Relaxed surfaces of GaSb (P63mc)

Miller indices refer to the conventional cell with roughly a = 4.3 Å, c = 14.2 Å. A slab's termination, or an adsorbate's site, needn't be the most stable one. Unless it was free, the lattice is the bulk crystal's, which may come from another functional.

A (11-20) slab (20 Ga and 20 Sb atoms), relaxed in r2SCAN:
40
Lattice="7.4974 0 0 0 14.2002 0 0 0 22.9372" pbc="T T F"
Sb 3.542 2.715 6.868
Sb 6.337 6.174 6.938
Sb 3.955 9.815 6.868
Sb 1.161 13.274 6.938
Ga 3.421 0.212 7.621
Ga 4.077 7.312 7.621
Ga 5.8 3.729 7.687
Ga 1.697 10.829 7.687
Ga 2.528 3.471 9.235
Ga 7.416 6.997 9.234
Ga 4.969 10.571 9.235
Ga 0.081 14.098 9.234
Sb 0.014 2.561 9.304
Sb 2.444 6.144 9.309
Sb 7.483 9.661 9.304
Sb 5.053 13.244 9.309
Sb 3.718 2.589 11.469
Ga 6.238 3.452 11.469
Sb 6.242 6.134 11.469
Ga 3.737 7.032 11.469
Sb 3.779 9.689 11.469
Ga 1.259 10.552 11.469
Sb 1.255 13.234 11.469
Ga 3.76 14.132 11.469
Sb 0.014 2.561 13.633
Sb 2.444 6.144 13.628
Sb 7.483 9.661 13.633
Sb 5.053 13.244 13.628
Ga 2.528 3.471 13.703
Ga 7.416 6.997 13.703
Ga 4.969 10.571 13.703
Ga 0.081 14.098 13.703
Ga 5.8 3.729 15.25
Ga 1.697 10.829 15.25
Ga 3.421 0.212 15.317
Ga 4.077 7.312 15.317
Sb 6.337 6.174 15.999
Sb 1.161 13.274 15.999
Sb 3.542 2.715 16.069
Sb 3.955 9.815 16.069

A (21-30) slab (32 Ga and 32 Sb atoms), relaxed in r2SCAN:
64
Lattice="11.4524 0 0 0 14.2002 0 0 0 25.1427" pbc="T T F"
Sb 0.724 13.311 6.953
Sb 3.123 2.705 7.304
Sb 3.544 9.824 7.392
Ga 1.215 10.912 7.781
Sb 5.838 6.158 7.912
Ga 2.845 0.207 8.007
Ga 3.512 7.334 8.159
Sb 8.134 13.388 8.279
Ga 5.172 3.705 8.553
Sb 10.506 2.685 8.69
Ga 10.6 0.035 8.953
Sb 10.645 9.726 9.006
Ga 8.318 10.972 9.099
Ga 1.518 3.309 9.392
Sb 1.663 6.038 9.498
Ga 10.797 7.199 9.581
Ga 4.068 10.585 9.919
Sb 4.14 13.255 9.985
Sb 6.592 2.562 10.445
Ga 6.48 6.992 10.356
Ga 6.642 14.102 10.355
Sb 6.518 9.664 10.474
Ga 9.125 3.381 10.81
Sb 8.916 6.069 10.953
Sb 11.445 13.281 11.328
Ga 0.024 10.61 11.464
Sb 2.443 2.59 11.809
Ga 2.451 7.02 11.898
Sb 2.478 9.679 11.867
Ga 2.452 14.138 11.858
Ga 4.908 3.469 12.299
Sb 4.921 6.148 12.352
Ga 7.362 10.569 12.844
Sb 7.349 13.248 12.791
Ga 9.819 14.12 13.245
Sb 9.793 2.579 13.276
Ga 9.819 7.038 13.285
Sb 9.828 9.69 13.334
Ga 0.794 3.51 13.678
Sb 0.825 6.181 13.815
Sb 3.354 13.169 14.19
Ga 3.146 10.481 14.333
Sb 5.752 2.563 14.669
Sb 5.679 9.662 14.697
Ga 5.628 7.002 14.787
Ga 5.79 14.092 14.787
Ga 8.202 3.485 15.224
Sb 8.131 6.155 15.157
Ga 1.473 0.099 15.562
Sb 10.608 13.139 15.645
Ga 10.753 10.409 15.751
Ga 3.952 3.872 16.043
Sb 1.626 2.626 16.137
Ga 1.671 7.135 16.19
Sb 1.764 9.785 16.453
Ga 7.099 10.805 16.589
Sb 4.136 6.287 16.864
Ga 8.759 0.234 16.984
Ga 9.426 7.307 17.136
Sb 6.432 13.258 17.23
Ga 11.055 3.812 17.362
Sb 8.727 2.724 17.751
Sb 9.148 9.805 17.839
Sb 0.094 6.21 18.189

A (10-10) slab (12 Ga and 12 Sb atoms), relaxed in r2SCAN:
24
Lattice="4.3286 0 0 0 14.2002 0 0 0 24.2765" pbc="T T F"
Sb 0 13.436 6.861
Ga 0 11.055 7.716
Sb 2.164 2.688 8.036
Ga 2.164 0.036 8.238
Sb 2.164 9.738 8.409
Ga 2.164 7.208 8.982
Ga 0 3.169 9.462
Sb 0 5.957 9.691
Sb 2.164 13.295 10.787
Ga 2.164 10.634 11.009
Sb 0 2.578 12.076
Ga 0 14.124 12.074
Ga 0 7.024 12.202
Sb 0 9.678 12.2
Ga 2.164 3.534 13.267
Sb 2.164 6.195 13.49
Sb 0 13.057 14.586
Ga 0 10.269 14.814
Ga 2.164 0.108 15.295
Sb 2.164 2.638 15.867
Ga 2.164 7.137 16.038
Sb 2.164 9.788 16.241
Ga 0 3.955 16.56
Sb 0 6.336 17.416

A (10-16) slab (48 Ga and 48 Sb atoms), relaxed in r2SCAN with the first 32 atoms held:
96
Lattice="8.6572 0 0 0 26.5996 0 0 0 25.2094" pbc="T T F"
Ga 2.164 21.094 11.142
Ga 6.493 21.094 11.142
Sb 0 25.689 11.399
Sb 4.329 25.689 11.399
Ga 2.164 0.621 11.485
Ga 6.493 0.621 11.485
Ga 0 13.921 11.485
Ga 4.329 13.921 11.485
Sb 0 5.205 11.723
Sb 4.329 5.205 11.723
Sb 2.164 18.505 11.723
Sb 6.493 18.505 11.723
Ga 2.164 6.737 11.81
Ga 6.493 6.737 11.81
Sb 0 11.332 12.066
Sb 4.329 11.332 12.066
Ga 0 17.924 13.144
Ga 4.329 17.924 13.144
Sb 2.164 22.519 13.4
Sb 6.493 22.519 13.4
Ga 2.164 10.751 13.486
Ga 6.493 10.751 13.486
Ga 0 24.051 13.486
Ga 4.329 24.051 13.486
Sb 2.164 2.036 13.725
Sb 6.493 2.036 13.725
Sb 0 15.335 13.725
Sb 4.329 15.335 13.725
Ga 0 3.568 13.811
Ga 4.329 3.568 13.811
Sb 2.164 8.163 14.067
Sb 6.493 8.163 14.067
Sb 4.326 5.27 7.123
Sb 8.654 5.243 7.161
Sb 4.344 11.4 7.478
Sb 8.643 11.4 7.478
Sb 2.186 24.584 7.456
Sb 6.481 24.556 7.478
Sb 0.001 17.416 7.801
Sb 4.347 17.439 7.801
Ga 1.246 0.338 7.864
Ga 7.399 0.319 7.874
Ga 2.156 6.495 7.962
Ga 6.496 6.489 7.97
Ga 0.943 19.791 8.165
Ga 3.45 19.825 8.204
Ga 2.165 12.613 8.319
Ga 6.494 12.652 8.359
Ga 0.019 24.266 9.032
Ga 4.319 24.408 9.029
Ga 6.499 17.279 9.346
Sb 2.154 2.284 9.409
Sb 6.491 2.274 9.4
Ga 4.328 3.838 9.381
Ga 2.176 17.129 9.361
Ga 8.646 3.823 9.452
Sb 2.162 8.416 9.744
Ga 0 9.966 9.737
Ga 4.326 9.962 9.734
Sb 8.644 21.687 9.735
Sb 4.341 21.766 9.741
Sb 6.492 8.42 9.756
Sb 2.165 14.542 10.114
Sb 6.493 14.615 10.109
Ga 6.493 14.865 15.244
Ga 2.164 15.003 15.215
Sb 0.002 19.419 15.372
Sb 4.328 19.421 15.374
Ga 4.291 7.805 15.547
Ga 0.046 7.653 15.578
Sb 2.158 12.346 15.642
Ga 2.163 20.96 15.563
Ga 6.495 20.954 15.56
Sb 4.328 25.468 15.685
Sb 6.49 12.123 15.8
Sb 0.001 25.6 15.774
Ga 2.24 0.48 15.899
Ga 6.419 0.478 15.898
Sb 4.329 5.169 15.992
Sb 0.001 4.943 16.156
Ga 0.118 11.082 16.675
Ga 4.202 11.104 16.69
Ga 2.29 3.903 17.034
Ga 6.368 3.904 17.029
Ga 4.333 17.352 16.967
Ga 8.654 17.351 16.968
Ga 4.328 23.401 17.301
Ga 0.002 23.466 17.299
Sb 2.165 16.034 17.687
Sb 6.493 16.015 17.674
Sb 0.694 8.87 17.913
Sb 3.628 8.894 17.928
Sb 2.149 22.106 17.986
Sb 6.51 22.106 17.98
Sb 2.867 1.688 18.25
Sb 5.795 1.69 18.248
